Relaxed structures: Fm-3m Ag(100) on C2 Ni5Ge3(100)

5 cells of Ag(100) on 1 of Ni5Ge3(100), with [031] along [001]; the film is strained by +3.1% and −2.6% in the plane and −0.1% along its normal. The learned potential PET-MAD placed the film on the substrate, for up to three pairs of terminations. DFT then relaxed up to 6 Å on each side of the interface, with the rest of the substrate held and the rest of the film rigid, and the same atoms of each slab alone.

The interface (30 Ag, 18 Ge and 30 Ni atoms), relaxed in r2SCAN+rVV10:
78
Lattice="6.2858 0 0 0 6.6585 0 0 0 38.4" pbc="T T F"
Ge 1.147 0.961 6.897
Ge 4.284 2.202 6.899
Ni 5.317 0.028 7.492
Ni 2.173 3.138 7.496
Ge 3.404 5.165 7.835
Ge 0.259 4.656 7.861
Ni 3.056 0.771 8.277
Ni 6.199 2.388 8.265
Ni 0.83 0.057 9.211
Ni 3.98 3.115 9.207
Ni 1.947 4.481 9.654
Ni 5.054 5.367 9.653
Ge 4.986 1.081 9.863
Ge 1.842 2.102 9.864
Ni 2.885 0.001 10.646
Ni 6.042 3.201 10.625
Ge 3.933 4.224 11.334
Ge 0.791 5.597 11.334
Ni 1.833 3.218 11.99
Ni 4.983 6.639 11.977
Ge 2.881 1.149 12.703
Ge 6.024 2.035 12.681
Ni 5.896 4.349 12.89
Ni 2.789 5.491 12.892
Ni 3.723 3.25 13.612
Ni 0.599 6.579 13.587
Ni 4.711 1.02 14.308
Ni 1.533 2.162 14.307
Ge 1.441 4.467 14.489
Ge 4.586 5.373 14.5
Ni 5.665 3.397 15.182
Ni 2.523 6.432 15.195
Ge 3.543 2.425 15.846
Ge 0.413 0.742 15.85
Ni 1.44 3.395 16.608
Ni 4.58 6.429 16.608
Ni 2.373 1.033 17.231
Ni 5.478 2.128 17.213
Ge 5.692 4.458 17.45
Ge 2.558 5.361 17.519
Ni 0.18 0.014 18.212
Ni 3.319 3.183 18.238
Ge 4.338 0.969 18.891
Ge 1.196 2.179 18.862
Ni 1.105 4.55 19.179
Ni 4.374 5.296 19.172
Ni 2.255 0.18 19.509
Ni 5.406 2.959 19.482
Ag 0.041 6.639 21.03
Ag 3.814 1.496 21.387
Ag 1.216 2.734 21.38
Ag 2.567 5.248 21.399
Ag 5.072 4.194 21.563
Ag 1.877 0.713 23.305
Ag 5.696 2.063 23.401
Ag 3.149 3.367 23.443
Ag 0.686 4.776 23.443
Ag 4.446 6.153 23.4
Ag 0.042 0.094 25.435
Ag 3.792 1.411 25.433
Ag 1.281 2.734 25.435
Ag 5.06 4.085 25.42
Ag 2.561 5.421 25.427
Ag 1.919 0.751 27.456
Ag 5.691 2.083 27.456
Ag 3.177 3.415 27.456
Ag 0.662 4.747 27.456
Ag 4.434 6.078 27.456
Ag 0.028 0.09 29.501
Ag 3.799 1.421 29.501
Ag 1.285 2.753 29.501
Ag 5.057 4.085 29.501
Ag 2.542 5.417 29.501
Ag 1.912 0.754 31.504
Ag 5.684 2.086 31.504
Ag 3.169 3.418 31.504
Ag 0.655 4.749 31.504
Ag 4.427 6.081 31.504

The strained slab of Fm-3m Ag(100) alone (30 Ag atoms), relaxed in r2SCAN+rVV10:
30
Lattice="6.2858 0 0 0 6.6585 0 0 0 24" pbc="T T F"
Ag 0.058 0.085 6.932
Ag 3.829 1.417 6.932
Ag 1.315 2.748 6.932
Ag 5.087 4.08 6.932
Ag 2.572 5.412 6.932
Ag 1.945 0.749 8.936
Ag 5.716 2.081 8.936
Ag 3.202 3.413 8.936
Ag 0.688 4.745 8.936
Ag 4.459 6.076 8.936
Ag 0.06 0.083 10.98
Ag 3.832 1.415 10.98
Ag 1.317 2.746 10.98
Ag 5.089 4.078 10.98
Ag 2.574 5.41 10.98
Ag 1.947 0.748 13.02
Ag 5.718 2.079 13.02
Ag 3.204 3.411 13.02
Ag 0.69 4.743 13.02
Ag 4.461 6.074 13.02
Ag 0.055 0.086 15.065
Ag 3.827 1.418 15.065
Ag 1.313 2.749 15.065
Ag 5.084 4.081 15.065
Ag 2.57 5.413 15.065
Ag 1.94 0.75 17.068
Ag 5.711 2.082 17.068
Ag 3.197 3.414 17.068
Ag 0.683 4.746 17.068
Ag 4.454 6.077 17.068

The interface (30 Ag, 18 Ge and 30 Ni atoms), relaxed in r2SCAN+rVV10:
78
Lattice="6.2858 0 0 0 6.6585 0 0 0 38.4" pbc="T T F"
Ge 4.369 2.211 6.744
Ni 2.284 3.291 7.337
Ni 5.206 0.034 7.431
Ge 0.244 4.653 7.651
Ge 3.282 5.344 7.831
Ni 0.07 2.315 8.017
Ni 3.012 0.967 8.11
Ni 0.886 0.01 8.91
Ni 4.05 3.177 8.982
Ni 1.895 4.422 9.534
Ni 5.148 5.348 9.522
Ge 5.008 1.08 9.629
Ge 1.831 2.082 9.697
Ni 6.04 3.144 10.432
Ni 2.901 6.62 10.423
Ge 3.935 4.213 11.142
Ge 0.787 5.643 11.135
Ni 1.839 3.21 11.791
Ni 4.981 6.644 11.77
Ge 2.881 1.149 12.506
Ge 6.024 2.035 12.484
Ni 5.896 4.349 12.693
Ni 2.789 5.491 12.694
Ni 3.723 3.25 13.415
Ni 0.599 6.579 13.389
Ni 4.711 1.02 14.111
Ni 1.533 2.162 14.109
Ge 1.441 4.478 14.298
Ge 4.584 5.364 14.32
Ni 5.645 3.3 14.98
Ni 2.489 6.511 15.014
Ge 3.53 2.312 15.648
Ge 0.387 0.838 15.669
Ni 1.417 3.359 16.379
Ni 4.538 6.505 16.421
Ge 5.616 4.447 17.075
Ni 2.356 1.097 17.213
Ni 5.519 2.124 17.203
Ge 2.463 5.392 17.19
Ni 3.403 3.297 17.85
Ni 0.247 6.547 17.903
Ni 1.005 4.3 18.804
Ge 4.251 1.018 18.852
Ge 1.006 1.947 18.937
Ni 4.541 5.401 18.854
Ni 2.251 6.543 19.357
Ni 5.197 3.011 19.568
Ge 3.026 4.13 20.034
Ag 6.2 0.556 21.089
Ag 1.012 3.172 21.442
Ag 3.592 1.769 21.453
Ag 5.013 4.731 21.576
Ag 2.287 5.878 21.799
Ag 1.672 1.235 23.536
Ag 5.478 2.525 23.481
Ag 2.971 3.801 23.549
Ag 4.301 6.594 23.568
Ag 0.439 5.177 23.664
Ag 6.127 0.545 25.612
Ag 3.605 1.861 25.584
Ag 1.079 3.181 25.595
Ag 4.833 4.51 25.592
Ag 2.366 5.867 25.573
Ag 1.716 1.194 27.619
Ag 5.487 2.526 27.619
Ag 2.973 3.858 27.619
Ag 0.459 5.19 27.619
Ag 4.23 6.521 27.619
Ag 6.11 0.533 29.664
Ag 3.596 1.864 29.664
Ag 1.082 3.196 29.664
Ag 4.853 4.528 29.664
Ag 2.339 5.86 29.664
Ag 1.709 1.197 31.667
Ag 5.48 2.529 31.667
Ag 2.966 3.861 31.667
Ag 0.452 5.192 31.667
Ag 4.223 6.524 31.667

The interface (30 Ag, 18 Ge and 30 Ni atoms), relaxed in r2SCAN+rVV10:
78
Lattice="6.2858 0 0 0 6.6585 0 0 0 38.4" pbc="T T F"
Ni 2.012 3.341 6.974
Ni 5.157 6.502 6.971
Ge 6.222 4.395 7.282
Ge 3.078 5.45 7.279
Ni 3.129 1.161 7.433
Ni 6.273 2.021 7.429
Ni 4.156 3.347 8.142
Ni 1.008 6.489 8.151
Ge 4.885 1.149 9.031
Ge 1.741 2.035 9.032
Ni 2.02 4.397 9.128
Ni 5.138 5.443 9.127
Ni 2.866 0.04 9.822
Ni 6.019 3.157 9.809
Ge 3.919 4.109 10.543
Ge 0.771 5.706 10.537
Ni 4.953 0.05 11.212
Ni 1.806 3.142 11.22
Ge 2.881 1.149 11.909
Ge 6.024 2.035 11.887
Ni 5.896 4.349 12.097
Ni 2.789 5.491 12.098
Ni 3.723 3.25 12.818
Ni 0.599 6.579 12.793
Ni 4.711 1.02 13.514
Ni 1.533 2.162 13.513
Ge 1.441 4.478 13.702
Ge 4.584 5.364 13.724
Ni 5.617 3.264 14.426
Ni 2.463 6.548 14.448
Ge 0.37 0.912 15.089
Ge 3.525 2.248 15.098
Ni 1.454 3.335 15.739
Ni 4.544 6.596 15.793
Ge 5.591 4.411 16.469
Ge 2.46 5.411 16.543
Ni 2.299 1.158 16.771
Ni 5.63 2.092 16.822
Ni 3.504 3.343 17.238
Ni 0.306 6.403 17.203
Ni 1.196 4.045 18.096
Ni 4.367 5.58 18.089
Ge 4.085 1.204 18.458
Ge 0.889 1.796 18.635
Ni 2.136 6.469 18.891
Ni 5.242 3.161 19.157
Ge 3.078 4.22 19.51
Ge 0.004 5.508 19.455
Ag 1.05 3.376 21.142
Ag 6.169 0.823 21.209
Ag 3.619 2.039 21.168
Ag 2.365 6.111 21.438
Ag 4.858 4.754 21.466
Ag 4.277 0.151 23.344
Ag 1.743 1.463 23.318
Ag 5.517 2.734 23.313
Ag 2.936 4.042 23.339
Ag 0.467 5.428 23.381
Ag 6.143 0.768 25.379
Ag 3.624 2.1 25.375
Ag 1.091 3.429 25.383
Ag 4.853 4.751 25.35
Ag 2.369 6.102 25.356
Ag 4.245 0.101 27.396
Ag 1.731 1.432 27.396
Ag 5.502 2.764 27.396
Ag 2.988 4.096 27.396
Ag 0.473 5.427 27.396
Ag 6.125 0.771 29.441
Ag 3.611 2.102 29.441
Ag 1.096 3.434 29.441
Ag 4.868 4.766 29.441
Ag 2.353 6.098 29.441
Ag 4.238 0.103 31.444
Ag 1.723 1.435 31.444
Ag 5.495 2.767 31.444
Ag 2.981 4.099 31.444
Ag 0.466 5.43 31.444

The slab of C2 Ni5Ge3(100) alone (18 Ge and 30 Ni atoms), relaxed in r2SCAN+rVV10:
48
Lattice="6.2858 0 0 0 6.6585 0 0 0 25.6" pbc="T T F"
Ni 2.012 3.341 6.537
Ni 5.157 6.502 6.534
Ge 6.222 4.395 6.845
Ge 3.078 5.45 6.842
Ni 3.129 1.161 6.995
Ni 6.273 2.021 6.992
Ni 4.156 3.347 7.705
Ni 1.008 6.489 7.713
Ge 4.885 1.149 8.594
Ge 1.741 2.035 8.595
Ni 2.02 4.397 8.69
Ni 5.138 5.443 8.689
Ni 2.866 0.04 9.385
Ni 6.019 3.157 9.372
Ge 3.919 4.109 10.105
Ge 0.771 5.706 10.1
Ni 4.953 0.05 10.775
Ni 1.806 3.142 10.783
Ge 2.881 1.149 11.472
Ge 6.024 2.035 11.45
Ni 5.896 4.349 11.659
Ni 2.789 5.491 11.661
Ni 3.723 3.25 12.381
Ni 0.599 6.579 12.356
Ni 4.711 1.02 13.077
Ni 1.533 2.162 13.076
Ge 1.441 4.478 13.264
Ge 4.584 5.364 13.286
Ni 5.61 3.292 14.008
Ni 2.474 6.543 14.009
Ge 0.386 0.901 14.649
Ge 3.527 2.242 14.653
Ni 1.442 3.307 15.311
Ni 4.566 6.551 15.344
Ge 5.612 4.407 16.103
Ge 2.474 5.408 16.117
Ni 2.344 1.132 16.338
Ni 5.566 2.045 16.338
Ni 3.483 3.355 16.77
Ni 0.325 6.427 16.781
Ni 1.231 4.081 17.664
Ni 4.381 5.665 17.684
Ge 4.044 1.278 18.113
Ge 0.883 1.816 18.188
Ni 5.255 3.319 18.486
Ni 2.118 6.435 18.471
Ge 3.138 4.244 19.105
Ge 0.011 5.503 19.114
